Relaxed structures: Pa-3 PdSb2(100) on Fm-3m TiC(100)

2 cells of PdSb2(100) on 9 of TiC(100), with [01-1] along [011]; the film is strained by −0.1% and −0.1% in the plane and +0.3% along its normal. The learned potential PET-MAD placed the film on the substrate, for up to three pairs of terminations. DFT then relaxed up to 6 Å on each side of the interface, with the rest of the substrate held and the rest of the film rigid, and the same atoms of each slab alone.

The strained slab of Pa-3 PdSb2(100) alone (16 Pd and 32 Sb atoms), relaxed in r2SCAN+rVV10:
48
Lattice="9.1767 0 0 0 9.1767 0 0 0 25.6" pbc="T T F"
Sb 5.734 0.867 7.312
Sb 2.513 2.235 7.312
Sb 1.145 5.455 7.312
Sb 7.102 6.823 7.312
Pd 3.411 4.531 8.218
Pd 8.025 4.558 8.219
Pd 3.437 9.146 8.219
Pd 7.999 9.12 8.218
Sb 9.158 2.252 8.664
Sb 5.717 3.398 8.664
Sb 4.57 6.84 8.664
Sb 1.129 7.987 8.664
Sb 6.45 0.302 10.366
Sb 3.078 1.518 10.367
Sb 1.862 4.89 10.366
Sb 7.667 6.107 10.367
Pd 0.782 2.563 11.195
Pd 5.405 2.598 11.195
Pd 0.817 7.187 11.195
Pd 5.37 7.151 11.195
Sb 8.808 0.291 11.968
Sb 7.677 3.749 11.969
Sb 4.219 4.88 11.968
Sb 3.088 8.338 11.969
Sb 5.379 1.435 13.606
Sb 1.939 2.591 13.609
Sb 0.791 6.024 13.606
Sb 6.527 7.179 13.609
Pd 3.112 0.305 14.407
Pd 7.665 0.268 14.407
Pd 3.077 4.857 14.407
Pd 7.7 4.894 14.407
Sb 5.393 3.826 15.25
Sb 0.805 8.414 15.25
Sb 8.725 2.575 15.253
Sb 4.137 7.164 15.253
Sb 3.483 1.079 16.954
Sb 2.297 4.49 16.953
Sb 8.072 5.668 16.954
Sb 6.886 9.078 16.953
Pd 1.148 2.177 17.362
Pd 5.79 2.236 17.363
Pd 1.202 6.824 17.363
Pd 5.736 6.766 17.362
Sb 8.077 3.141 18.336
Sb 4.824 4.482 18.333
Sb 3.488 7.729 18.336
Sb 0.236 9.07 18.333
